Relaxed structures from a DFT study of ScI3 adsorbed on Sc/Si-terminated ScSi(010) (axes c < a < b)

They can include metastable forms and reference structures, such as a clean host or a free molecule. Learned potentials proposed many of the starting structures, and made any amorphous part.

A slab (I3Sc33Si32), relaxed in rev-vdW-DF2 with the first 32 atoms held:
68
Lattice="10.8048 0 0 -0.896 10.7675 0 0 0 25" pbc="T T F"
Sc 0.619 0.673 6
Sc 6.022 0.673 6
Sc 3.096 3.365 6
Sc 8.499 3.365 6
Sc 0.171 6.057 6
Sc 5.574 6.057 6
Sc 2.648 8.749 6
Sc 8.051 8.749 6
Si 3.321 0.673 6.562
Si 8.723 0.673 6.562
Si 0.395 3.365 6.562
Si 5.798 3.365 6.562
Si 2.873 6.057 6.562
Si 8.275 6.057 6.562
Si -0.053 8.749 6.562
Si 5.35 8.749 6.562
Si 4.559 2.019 8.182
Si 9.961 2.019 8.182
Si 1.634 4.711 8.182
Si 7.036 4.711 8.182
Si 4.111 7.403 8.182
Si 9.514 7.403 8.182
Si 1.186 10.095 8.182
Si 6.588 10.095 8.182
Sc 1.858 2.019 8.744
Sc 7.26 2.019 8.744
Sc 4.335 4.711 8.744
Sc 9.738 4.711 8.744
Sc 1.41 7.403 8.744
Sc 6.812 7.403 8.744
Sc 3.887 10.095 8.744
Sc 9.289 10.095 8.744
Sc 4.558 2.013 10.932
Sc 9.954 2.026 10.925
Sc 1.623 4.707 10.935
Sc 7.032 4.714 10.93
Sc 4.11 7.404 10.949
Sc 9.52 7.404 10.932
Sc 6.591 10.105 10.935
Sc 1.192 10.089 10.959
Si 1.858 2.018 11.486
Si 7.25 2.021 11.493
Si 4.331 4.704 11.501
Si 9.734 4.721 11.493
Si 1.416 7.402 11.52
Si 6.818 7.407 11.501
Si 3.888 10.088 11.52
Si 9.29 10.095 11.486
Si 0.585 0.705 13.091
Si 6.009 0.694 13.142
Si 3.095 3.332 13.132
Si 0.149 6.068 13.142
Si 5.573 6.058 13.14
Si 8.084 8.753 13.132
Si 8.492 3.371 13.153
Si 2.69 8.71 13.188
Sc 8.71 0.677 13.586
Sc 0.391 3.377 13.586
Sc 5.793 3.365 13.584
Sc 8.274 6.062 13.584
Sc 3.281 0.636 13.666
Sc 2.86 6.02 13.655
Sc -0.019 8.791 13.666
Sc 5.385 8.764 13.655
Sc 2.942 8.478 15.806
I 0.92 10.339 16.314
I 2.562 5.801 16.574
I 5.578 9.08 16.574

A slab (I3Sc33Si32), relaxed in rev-vdW-DF2 with the first 32 atoms held:
68
Lattice="10.8048 0 0 -0.896 10.7675 0 0 0 25" pbc="T T F"
Sc 0.619 0.673 6
Sc 6.022 0.673 6
Sc 3.096 3.365 6
Sc 8.499 3.365 6
Sc 0.171 6.057 6
Sc 5.574 6.057 6
Sc 2.648 8.749 6
Sc 8.051 8.749 6
Si 3.321 0.673 6.562
Si 8.723 0.673 6.562
Si 0.395 3.365 6.562
Si 5.798 3.365 6.562
Si 2.873 6.057 6.562
Si 8.275 6.057 6.562
Si -0.053 8.749 6.562
Si 5.35 8.749 6.562
Si 4.559 2.019 8.182
Si 9.961 2.019 8.182
Si 1.634 4.711 8.182
Si 7.036 4.711 8.182
Si 4.111 7.403 8.182
Si 9.514 7.403 8.182
Si 1.186 10.095 8.182
Si 6.588 10.095 8.182
Sc 1.858 2.019 8.744
Sc 7.26 2.019 8.744
Sc 4.335 4.711 8.744
Sc 9.738 4.711 8.744
Sc 1.41 7.403 8.744
Sc 6.812 7.403 8.744
Sc 3.887 10.095 8.744
Sc 9.289 10.095 8.744
Sc 4.549 2.015 10.935
Sc 9.958 2.022 10.93
Sc 1.64 4.712 10.932
Sc 7.035 4.712 10.949
Sc 9.516 7.413 10.935
Sc 1.178 10.101 10.925
Sc 6.588 10.088 10.932
Sc 4.118 7.397 10.959
Si 1.855 2.029 11.493
Si 7.256 2.012 11.502
Si 4.342 4.71 11.52
Si 9.744 4.715 11.502
Si 1.411 7.403 11.486
Si 6.813 7.396 11.52
Si 3.887 10.094 11.486
Si 9.279 10.097 11.493
Si 6.02 0.64 13.132
Si 3.074 3.376 13.141
Si 8.498 3.366 13.14
Si 0.204 6.061 13.132
Si 2.614 8.78 13.091
Si 8.038 8.77 13.141
Si 0.612 0.679 13.153
Si 5.616 6.018 13.189
Sc 3.316 0.685 13.587
Sc 8.718 0.673 13.584
Sc 0.394 3.37 13.584
Sc -0.065 8.752 13.587
Sc 5.785 3.329 13.655
Sc 2.906 6.099 13.667
Sc 8.31 6.072 13.654
Sc 5.31 8.712 13.667
Sc 5.866 5.788 15.807
I 3.843 7.649 16.314
I 5.479 3.111 16.573
I 8.502 6.396 16.573

A slab (I3Sc33Si32), relaxed in rev-vdW-DF2 with the first 32 atoms held:
68
Lattice="10.8048 0 0 -0.896 10.7675 0 0 0 25" pbc="T T F"
Sc 0.619 0.673 6
Sc 6.022 0.673 6
Sc 3.096 3.365 6
Sc 8.499 3.365 6
Sc 0.171 6.057 6
Sc 5.574 6.057 6
Sc 2.648 8.749 6
Sc 8.051 8.749 6
Si 3.321 0.673 6.562
Si 8.723 0.673 6.562
Si 0.395 3.365 6.562
Si 5.798 3.365 6.562
Si 2.873 6.057 6.562
Si 8.275 6.057 6.562
Si -0.053 8.749 6.562
Si 5.35 8.749 6.562
Si 4.559 2.019 8.182
Si 9.961 2.019 8.182
Si 1.634 4.711 8.182
Si 7.036 4.711 8.182
Si 4.111 7.403 8.182
Si 9.514 7.403 8.182
Si 1.186 10.095 8.182
Si 6.588 10.095 8.182
Sc 1.858 2.019 8.744
Sc 7.26 2.019 8.744
Sc 4.335 4.711 8.744
Sc 9.738 4.711 8.744
Sc 1.41 7.403 8.744
Sc 6.812 7.403 8.744
Sc 3.887 10.095 8.744
Sc 9.289 10.095 8.744
Sc 4.565 2.02 10.932
Sc 9.96 2.02 10.949
Sc 1.636 4.721 10.935
Sc 4.103 7.409 10.925
Sc 9.512 7.396 10.931
Sc 1.182 10.098 10.93
Sc 6.577 10.091 10.935
Sc 7.043 4.705 10.959
Si 1.864 2.023 11.502
Si 7.267 2.018 11.52
Si 4.336 4.71 11.486
Si 9.738 4.704 11.52
Si 1.399 7.405 11.493
Si 6.812 7.402 11.486
Si 3.884 10.105 11.493
Si 9.285 10.088 11.502
Si 0.618 0.674 13.14
Si 5.999 0.683 13.141
Si 3.129 3.369 13.132
Si 0.158 6.078 13.141
Si 5.539 6.088 13.091
Si 8.049 8.715 13.132
Si 8.54 3.326 13.189
Si 2.641 8.755 13.153
Sc 3.32 0.678 13.584
Sc 2.86 6.06 13.586
Sc -0.058 8.749 13.584
Sc 5.345 8.761 13.586
Sc 8.71 0.637 13.655
Sc 0.43 3.38 13.655
Sc 5.831 3.407 13.666
Sc 8.236 6.02 13.666
Sc 8.792 3.093 15.806
I 6.768 4.952 16.315
I 8.406 0.416 16.573
I 0.623 3.695 16.575

A slab (I3Sc33Si32), relaxed in rev-vdW-DF2 with the first 32 atoms held:
68
Lattice="10.8048 0 0 -0.896 10.7675 0 0 0 25" pbc="T T F"
Sc 0.619 0.673 6
Sc 6.022 0.673 6
Sc 3.096 3.365 6
Sc 8.499 3.365 6
Sc 0.171 6.057 6
Sc 5.574 6.057 6
Sc 2.648 8.749 6
Sc 8.051 8.749 6
Si 3.321 0.673 6.562
Si 8.723 0.673 6.562
Si 0.395 3.365 6.562
Si 5.798 3.365 6.562
Si 2.873 6.057 6.562
Si 8.275 6.057 6.562
Si -0.053 8.749 6.562
Si 5.35 8.749 6.562
Si 4.559 2.019 8.182
Si 9.961 2.019 8.182
Si 1.634 4.711 8.182
Si 7.036 4.711 8.182
Si 4.111 7.403 8.182
Si 9.514 7.403 8.182
Si 1.186 10.095 8.182
Si 6.588 10.095 8.182
Sc 1.858 2.019 8.744
Sc 7.26 2.019 8.744
Sc 4.335 4.711 8.744
Sc 9.738 4.711 8.744
Sc 1.41 7.403 8.744
Sc 6.812 7.403 8.744
Sc 3.887 10.095 8.744
Sc 9.289 10.095 8.744
Sc 4.555 2.022 10.93
Sc 9.95 2.015 10.935
Sc 1.632 4.712 10.949
Sc 7.042 4.712 10.932
Sc 4.113 7.413 10.935
Sc 1.185 10.088 10.932
Sc 6.581 10.101 10.925
Sc 9.52 7.396 10.959
Si 1.853 2.012 11.501
Si 7.257 2.029 11.493
Si 4.341 4.715 11.502
Si 9.743 4.71 11.52
Si 1.41 7.396 11.52
Si 6.813 7.402 11.486
Si 3.876 10.097 11.493
Si 9.289 10.093 11.486
Si 0.618 0.639 13.132
Si 3.095 3.365 13.14
Si 8.476 3.375 13.141
Si 5.606 6.061 13.132
Si 2.635 8.769 13.142
Si 8.016 8.78 13.09
Si 6.015 0.679 13.153
Si 0.213 6.017 13.189
Sc 3.316 0.673 13.584
Sc 8.718 0.684 13.588
Sc 5.796 3.37 13.584
Sc 5.337 8.752 13.586
Sc 0.382 3.328 13.655
Sc 2.907 6.072 13.655
Sc 8.308 6.098 13.666
Sc -0.093 8.711 13.666
Sc 0.465 5.784 15.807
I 9.247 7.643 16.318
I 0.078 3.108 16.573
I 3.102 6.383 16.574
